Relaxed structures: Fm-3m HfC(100) on R-3c NdAlO3(01-12)

5 cells of HfC(100) on 2 of NdAlO3(01-12), with [031] along [2-201]; the film is strained by +2.7% and +1.9% in the plane and −0.6% along its normal. The learned potential PET-MAD placed the film on the substrate, for up to three pairs of terminations. DFT then relaxed up to 6 Å on each side of the interface, with the rest of the substrate held and the rest of the film rigid, and the same atoms of each slab alone.

The interface (20 Al, 25 C, 25 Hf, 20 Nd and 60 O atoms), relaxed in r2SCAN+rVV10:
150
Lattice="5.2762 5.3164 0 -5.2762 5.3164 0 0 0 44.8" pbc="T T F"
O -0.13 0.335 7.14
O -0.13 5.652 7.14
Nd -0.13 2.441 7.409
Nd -0.13 7.758 7.409
O -1.456 3.905 8.916
O 1.159 3.875 8.925
O 3.82 3.905 8.916
Al -0.136 5.244 8.936
Al 5.14 5.244 8.936
O 1.159 9.191 8.925
O 1.202 1.379 9.201
O -1.438 6.719 9.207
O 1.202 6.695 9.201
O 3.838 6.719 9.207
Al 2.506 2.703 9.278
Al 2.506 8.02 9.278
O -0.116 5.121 10.946
Nd -2.787 5.363 10.897
Nd 2.489 5.363 10.897
O -0.116 10.437 10.946
Nd -0.144 2.658 11.015
Nd -0.144 7.974 11.015
O -2.757 2.876 11.058
O 2.519 2.876 11.058
O 1.109 1.426 12.737
O -1.536 6.533 12.724
O 3.74 6.533 12.724
O 1.109 6.743 12.737
Al 2.517 2.658 12.902
Al -0.121 5.316 12.902
Al 5.155 5.316 12.902
Al 2.517 7.975 12.902
O -1.314 3.862 13.078
O -3.952 4.113 13.078
O 1.324 4.113 13.078
O -1.314 9.178 13.078
O -0.101 0.251 14.774
Nd -0.101 2.658 14.774
Nd -2.739 5.316 14.774
Nd 2.537 5.316 14.774
O -0.101 5.567 14.774
O -2.739 7.724 14.774
O 2.537 7.724 14.774
Nd -0.101 7.975 14.774
O 1.112 3.862 16.47
O -1.526 4.113 16.47
O 3.75 4.113 16.47
O 1.112 9.178 16.47
Al 2.558 2.658 16.646
Al -0.081 5.316 16.646
Al 5.196 5.316 16.646
Al 2.558 7.975 16.646
O -1.273 1.454 16.823
O -3.912 6.52 16.823
O 1.365 6.52 16.823
O -1.273 6.771 16.823
Nd -0.06 2.658 18.519
O -2.699 2.909 18.519
O 2.578 2.909 18.519
O -0.061 5.066 18.519
Nd -2.699 5.316 18.519
Nd 2.578 5.316 18.519
Nd -0.061 7.975 18.519
O -0.06 10.382 18.519
O 1.152 1.454 20.215
O -1.486 6.52 20.215
O 3.791 6.52 20.215
O 1.152 6.771 20.215
Al 2.609 2.671 20.361
Al -0.033 5.318 20.41
Al 5.231 5.312 20.397
Al 2.597 7.965 20.378
O -1.216 9.17 20.525
O -1.236 3.864 20.59
O -3.855 4.125 20.597
O 1.409 4.121 20.59
Nd 0.017 2.653 22.239
O 2.534 7.65 22.216
O -2.601 7.811 22.208
Nd 0.003 7.967 22.224
O -0.089 0.199 22.283
Nd -2.612 5.319 22.337
O -0.007 5.569 22.343
Nd 2.626 5.269 22.386
O -1.36 3.92 23.867
Al 2.614 7.921 23.968
Al -2.617 7.96 23.986
O 1.284 9.239 23.969
O 1.345 1.388 24.086
O 1.296 3.939 24.109
O 3.957 3.994 24.104
Al 0.037 0.063 24.176
O -1.322 1.393 24.266
O -1.285 6.787 24.347
Al -0.1 5.33 24.363
O 1.302 6.716 24.5
Nd 0.017 2.569 25.709
Nd 0.051 8.236 25.748
O -4.955 5.352 26.08
O -0.525 4.788 26.151
Hf -1.145 4.644 28.097
Hf -4.477 5.526 28.116
C -0.176 2.418 28.266
C -2.267 6.716 28.326
C 1.86 8.73 28.255
C 4.007 4.468 28.416
Hf 2.913 6.664 28.447
Hf 1.997 3.471 28.494
C 0.923 5.659 28.462
Hf -0.197 7.707 28.635
Hf -0.194 2.412 30.613
Hf -3.311 3.528 30.637
C 1.905 3.457 30.648
C -1.253 4.54 30.644
C -4.396 5.586 30.636
Hf -2.338 6.599 30.649
C 3.012 6.683 30.63
Hf 4.072 4.571 30.678
Hf 0.844 5.566 30.684
C -0.185 7.723 30.709
C -0.184 2.408 32.95
C -3.35 3.471 32.95
Hf 1.926 3.471 32.95
Hf -1.239 4.535 32.95
C 4.037 4.535 32.95
Hf -4.405 5.598 32.95
C 0.871 5.598 32.95
C -2.295 6.661 32.95
Hf 2.981 6.661 32.95
Hf -0.184 7.725 32.95
Hf -0.183 2.41 35.218
Hf -3.349 3.473 35.218
Hf 4.038 4.536 35.218
Hf 0.872 5.6 35.218
Hf -2.294 6.663 35.218
C 1.923 3.47 35.264
C -1.242 4.534 35.264
C -4.408 5.597 35.264
C 2.978 6.66 35.264
C -0.187 7.723 35.264
C -0.187 2.406 37.528
C -3.352 3.469 37.528
Hf 1.925 3.472 37.456
Hf -1.241 4.536 37.456
C 4.034 4.533 37.528
Hf -4.406 5.599 37.456
C 0.869 5.596 37.528
C -2.297 6.659 37.528
Hf 2.98 6.662 37.456
Hf -0.185 7.725 37.456

The strained slab of Fm-3m HfC(100) alone (25 C and 25 Hf atoms), relaxed in r2SCAN+rVV10:
50
Lattice="5.2762 5.3164 0 -5.2762 5.3164 0 0 0 22.4" pbc="T T F"
C -0.179 2.462 6.64
C -3.345 3.525 6.64
C 4.042 4.588 6.64
C 0.876 5.651 6.64
C -2.29 6.715 6.64
Hf 1.932 3.525 6.688
Hf -1.234 4.588 6.688
Hf -4.4 5.652 6.688
Hf 2.987 6.715 6.688
Hf -0.178 7.778 6.688
Hf -0.178 2.462 8.911
Hf -3.344 3.525 8.911
C 1.932 3.525 8.894
C -1.234 4.588 8.894
Hf 4.043 4.589 8.911
C -4.4 5.652 8.894
Hf 0.877 5.652 8.911
Hf -2.289 6.715 8.911
C 2.987 6.715 8.894
C -0.179 7.778 8.894
C -0.178 2.462 11.2
C -3.344 3.525 11.2
Hf 1.932 3.525 11.2
Hf -1.234 4.589 11.2
C 4.043 4.589 11.2
Hf -4.399 5.652 11.2
C 0.877 5.652 11.2
C -2.289 6.715 11.2
Hf 2.987 6.715 11.2
Hf -0.178 7.779 11.2
Hf -0.177 2.464 13.468
Hf -3.343 3.527 13.468
C 1.929 3.524 13.514
C -1.237 4.587 13.514
Hf 4.044 4.59 13.468
C -4.402 5.651 13.514
Hf 0.878 5.653 13.468
Hf -2.288 6.717 13.468
C 2.984 6.714 13.514
C -0.181 7.777 13.514
Hf 1.931 3.526 15.706
Hf -1.235 4.589 15.706
Hf -4.401 5.653 15.706
Hf 2.986 6.716 15.706
Hf -0.179 7.779 15.706
C -0.181 2.46 15.778
C -3.346 3.523 15.778
C 4.04 4.586 15.778
C 0.875 5.65 15.778
C -2.291 6.713 15.778
